Relaxed structures from a DFT study of these cases:
- GeCl4 adsorbed on amorphous Si2N2O with 1.7 NH2, 3.4 OH and 3.4 NH per nm²
- the reaction N-H* + GeCl4 → N-GeCl3* + HCl on amorphous Si2N2O with 1.7 NH2, 3.4 OH and 3.4 NH per nm²
- the reaction O-H* + GeCl4 → O-GeCl3* + HCl on amorphous Si2N2O with 1.7 NH2, 3.4 OH and 3.4 NH per nm²

They can include metastable forms and reference structures, such as a clean host or a free molecule. Learned potentials proposed many of the starting structures, and made any amorphous part.

A slab (Cl3GeH23N38O18Si35), relaxed in r2SCAN+rVV10 with the first 43 atoms held:
118
Lattice="10.922 0 0 0.0679 10.7905 0 0 0 30" pbc="T T F"
H 0.708 9.594 6
H 10.115 7.177 6.79
N 0.896 10.101 6.853
H 7.608 5.787 6.981
H 4.85 7.588 7.139
H 3.106 3.447 7.18
H 0.412 4.178 7.15
H 6.426 8.573 7.28
H 3.903 5.499 7.486
H 7.761 3.693 7.649
O 9.733 1.228 7.785
H 4.053 0.94 7.923
N 7.094 8.241 7.956
Si 10.594 10.637 7.956
N 2.712 3.195 8.079
Si 4.576 6.609 8.206
Si 7.427 6.565 8.23
Si 10.137 7.73 8.165
N 9.49 9.339 8.226
N 7.232 0.273 8.261
Si 1.631 9.395 8.302
H 3.095 9.39 8.338
N 7.762 3.068 8.436
Si 1.142 3.917 8.402
H 6.286 0.528 8.525
Si 8.35 1.5 8.583
N 0.922 7.84 8.628
Si 3.59 1.934 8.909
Si 7.85 9.495 8.861
N 6.018 6.035 9.082
N 8.939 6.819 9.06
N 0.775 10.541 9.269
N 3.588 7.161 9.469
O 0.424 2.97 9.571
N 1.164 5.246 9.554
Si 1.85 6.815 9.665
O 4.874 2.335 9.835
O 2.588 1.441 10.069
Si 8.107 3.356 10.133
N 8.503 1.684 10.304
N 9.365 4.446 10.44
Si 9.002 6.091 10.548
Si 0.161 4.258 10.594
Si 1.455 0.444 10.607
N 7.651 9.66 10.615
Si 6.164 5.469 10.732
N 6.686 3.83 10.954
Si 3.833 7.183 11.185
Si 7.764 0.54 11.259
Si 5.565 2.566 11.291
O 10.339 6.607 11.286
N 2.101 7.26 11.345
O 2.45 10.04 11.265
N 7.525 6.313 11.393
O 4.801 5.903 11.504
N 0.431 1.044 11.885
N 6.266 1.11 11.98
O 4.384 8.393 12.126
Si 1.797 8.788 12.056
N 0.128 9.114 12.057
O 4.589 3.363 12.292
N 0.428 4.019 12.319
Si 7.965 9.213 12.324
Si 10.432 7.642 12.544
N 8.796 10.733 12.539
Si 10.465 10.617 12.68
Si 0.836 2.418 12.872
Si 8.022 6.419 13.032
N 8.836 7.921 12.973
N 2.454 2.224 13.335
N 6.645 9.332 13.436
Si 5.93 0.185 13.472
Si 3.683 3.369 13.603
Si 3.96 8.987 13.641
Si 10.756 5.073 13.708
N 8.996 5.158 13.745
N 0.37 6.744 13.695
N 2.289 8.696 13.709
N 4.316 10.681 13.773
O 3.192 4.82 14.104
O 10.901 2.147 14.263
N 6.91 6.47 14.31
O 10.722 10.47 14.306
Si 3.248 1.129 14.43
O 6.607 1.01 14.722
Si 6.399 8.082 14.679
O 6.758 3.74 14.782
Si 1.368 7.679 14.774
N 4.376 2.421 14.883
N 4.73 8.152 14.9
Si 7.721 5.04 14.974
N 0.629 4.569 15.141
Si 0.33 0.877 15.232
H 4.188 7.384 15.296
Si 6.033 2.397 15.366
N 2.014 0.677 15.528
Si 2.26 5.017 15.463
H 10.782 9.097 15.528
H 0.321 3.716 15.58
N 2.359 6.687 15.763
O 0.498 8.476 15.903
O 7.152 8.535 16.089
H 2.283 10.757 16.223
H 3.365 3.399 16.467
N 8.201 5.121 16.587
H 9.544 0.905 16.664
O 10.503 0.968 16.662
O 2.838 4.172 16.723
H 2.285 6.944 16.741
H 8.924 5.766 16.871
N 6.389 2.382 17.034
H 8.207 4.279 17.142
H 6.155 1.557 17.567
H 6.157 3.209 17.567
Ge 6.332 8.598 17.612
Cl 4.897 10.186 17.723
Cl 5.289 6.799 18.047
Cl 7.818 8.967 19.069

A slab (Cl4GeH24N38O18Si35), relaxed in r2SCAN+rVV10 with the first 43 atoms held:
120
Lattice="10.922 0 0 0.0679 10.7905 0 0 0 30" pbc="T T F"
H 0.708 9.594 6
H 10.115 7.177 6.79
N 0.896 10.101 6.853
H 7.609 5.787 6.981
H 4.85 7.588 7.139
H 3.106 3.447 7.18
H 0.412 4.178 7.151
H 6.426 8.573 7.281
H 3.903 5.499 7.486
H 7.761 3.693 7.649
O 9.733 1.228 7.785
H 4.053 0.94 7.923
N 7.094 8.241 7.956
Si 10.594 10.637 7.956
N 2.712 3.195 8.079
Si 4.576 6.609 8.206
Si 7.427 6.565 8.23
Si 10.137 7.73 8.165
N 9.49 9.339 8.226
N 7.232 0.273 8.261
Si 1.631 9.395 8.302
H 3.095 9.39 8.338
N 7.762 3.069 8.437
Si 1.142 3.917 8.402
H 6.286 0.528 8.525
Si 8.35 1.501 8.583
N 0.922 7.84 8.628
Si 3.59 1.934 8.909
Si 7.85 9.495 8.861
N 6.018 6.035 9.082
N 8.939 6.819 9.06
N 0.775 10.541 9.269
N 3.588 7.161 9.469
O 0.424 2.97 9.571
N 1.164 5.246 9.554
Si 1.85 6.815 9.665
O 4.874 2.335 9.835
O 2.588 1.441 10.069
Si 8.107 3.356 10.133
N 8.503 1.684 10.305
N 9.365 4.446 10.44
Si 9.002 6.091 10.548
Si 0.161 4.258 10.594
Si 1.457 0.44 10.608
N 7.652 9.659 10.612
Si 6.16 5.467 10.73
N 6.685 3.829 10.957
Si 3.83 7.179 11.188
Si 7.762 0.539 11.255
Si 5.562 2.564 11.295
O 10.337 6.6 11.294
N 2.099 7.257 11.346
O 2.454 10.038 11.267
N 7.522 6.318 11.387
O 4.798 5.896 11.502
N 0.428 1.039 11.883
N 6.263 1.106 11.972
O 4.378 8.383 12.134
Si 1.808 8.786 12.066
N 0.136 9.113 12.058
O 4.594 3.359 12.311
N 0.429 4.009 12.322
Si 7.959 9.218 12.324
Si 10.439 7.645 12.544
N 8.795 10.734 12.535
Si 10.463 10.613 12.682
Si 0.837 2.401 12.873
Si 8.025 6.447 13.014
N 8.843 7.932 12.971
N 2.455 2.211 13.329
N 6.635 9.32 13.422
Si 5.925 0.171 13.462
Si 3.672 3.362 13.614
N 8.991 5.15 13.718
Si 10.764 5.073 13.688
N 0.364 6.74 13.7
N 2.294 8.684 13.719
Si 3.969 8.974 13.658
N 4.313 10.678 13.763
O 3.152 4.8 14.12
O 10.913 2.134 14.273
N 6.91 6.458 14.297
O 10.72 10.46 14.303
Si 3.241 1.114 14.431
O 6.606 1.007 14.702
O 6.72 3.712 14.696
Si 6.421 8.098 14.723
Si 7.666 5 14.838
Si 1.361 7.68 14.789
N 4.358 2.415 14.904
N 4.754 8.176 14.922
N 0.568 4.569 15.164
Si 0.32 0.852 15.252
Si 6.013 2.372 15.354
H 0.395 3.605 15.413
H 4.241 7.452 15.418
N 2.012 0.67 15.523
Si 2.224 5.012 15.484
H 10.72 9.059 15.528
N 2.324 6.675 15.785
O 0.468 8.471 15.899
O 7.32 8.563 15.997
H 2.226 0.032 16.282
H 3.318 3.37 16.462
H 9.417 4.744 16.458
N 8.393 4.811 16.512
O 10.506 0.987 16.668
O 2.758 4.117 16.722
H 2.297 6.942 16.763
H 9.712 0.484 16.911
H 7.996 3.94 16.919
N 6.439 2.436 17.008
H 8.146 5.576 17.158
Cl 5.833 6.348 17.401
H 6.694 1.558 17.454
H 5.862 2.986 17.633
Ge 7.001 8.448 17.723
Cl 8.111 10.423 18.104
Cl 5.186 9.248 18.573
Cl 8.522 7.333 18.811

A slab (H24N38O18Si35), relaxed in r2SCAN+rVV10 with the first 43 atoms held:
115
Lattice="10.922 0 0 0.0679 10.7905 0 0 0 30" pbc="T T F"
H 0.708 9.594 6
H 10.115 7.177 6.79
N 0.896 10.101 6.853
H 7.609 5.787 6.981
H 4.85 7.588 7.139
H 3.106 3.447 7.18
H 0.412 4.178 7.151
H 6.426 8.573 7.281
H 3.903 5.499 7.486
H 7.761 3.693 7.649
O 9.733 1.228 7.785
H 4.053 0.94 7.923
N 7.094 8.241 7.956
Si 10.594 10.637 7.956
N 2.712 3.195 8.079
Si 4.576 6.609 8.206
Si 7.427 6.565 8.23
Si 10.137 7.73 8.165
N 9.49 9.339 8.226
N 7.232 0.273 8.261
Si 1.631 9.395 8.302
H 3.095 9.39 8.338
N 7.762 3.069 8.437
Si 1.142 3.917 8.402
H 6.286 0.528 8.525
Si 8.35 1.501 8.583
N 0.922 7.84 8.628
Si 3.59 1.934 8.909
Si 7.85 9.495 8.861
N 6.018 6.035 9.082
N 8.939 6.819 9.06
N 0.775 10.541 9.269
N 3.588 7.161 9.469
O 0.424 2.97 9.571
N 1.164 5.246 9.554
Si 1.85 6.815 9.665
O 4.874 2.335 9.835
O 2.588 1.441 10.069
Si 8.107 3.356 10.133
N 8.503 1.684 10.305
N 9.365 4.446 10.44
Si 9.002 6.091 10.548
Si 0.161 4.258 10.594
Si 1.458 0.44 10.608
N 7.651 9.656 10.614
Si 6.162 5.466 10.729
N 6.686 3.828 10.954
Si 3.834 7.177 11.188
Si 7.765 0.536 11.254
Si 5.567 2.564 11.289
O 10.336 6.606 11.29
N 2.103 7.256 11.347
O 2.45 10.036 11.271
N 7.522 6.309 11.388
O 4.796 5.891 11.498
N 0.43 1.041 11.884
N 6.265 1.107 11.965
O 4.391 8.374 12.142
Si 1.806 8.781 12.067
N 0.134 9.107 12.071
O 4.598 3.36 12.3
N 0.419 4.018 12.322
Si 7.957 9.213 12.329
N 8.798 10.73 12.535
Si 10.423 7.64 12.55
Si 10.465 10.613 12.677
Si 0.83 2.416 12.866
Si 7.998 6.415 13.031
N 8.824 7.915 12.973
N 2.449 2.229 13.325
N 6.637 9.343 13.435
Si 5.927 0.189 13.458
Si 3.676 3.375 13.599
Si 10.745 5.072 13.708
N 0.363 6.741 13.702
N 2.309 8.681 13.718
Si 3.986 8.98 13.66
N 8.98 5.154 13.755
N 4.312 10.69 13.759
O 3.172 4.823 14.1
O 10.902 2.146 14.263
N 6.869 6.455 14.291
O 10.724 10.467 14.304
Si 3.242 1.131 14.416
O 6.609 1.039 14.687
Si 6.445 8.103 14.719
Si 1.373 7.673 14.775
N 4.358 2.43 14.886
O 6.732 3.764 14.934
Si 7.713 5.062 14.986
N 4.772 8.212 14.95
Si 0.33 0.874 15.229
N 0.604 4.573 15.154
Si 6.004 2.375 15.395
H 4.243 7.468 15.4
N 2.014 0.678 15.519
H 0.328 3.685 15.544
Si 2.245 5.012 15.462
H 10.781 9.093 15.514
N 2.349 6.679 15.782
O 0.495 8.473 15.898
O 7.337 8.519 16.026
H 2.282 10.749 16.205
H 3.336 3.37 16.427
H 7.746 7.774 16.482
N 8.298 5.282 16.568
H 9.547 0.858 16.656
O 10.503 0.962 16.659
O 2.824 4.146 16.709
H 9.265 5.561 16.666
H 2.208 6.919 16.757
N 6.281 2.188 17.068
H 8.057 4.601 17.273
H 6.223 1.253 17.444
H 5.876 2.846 17.717
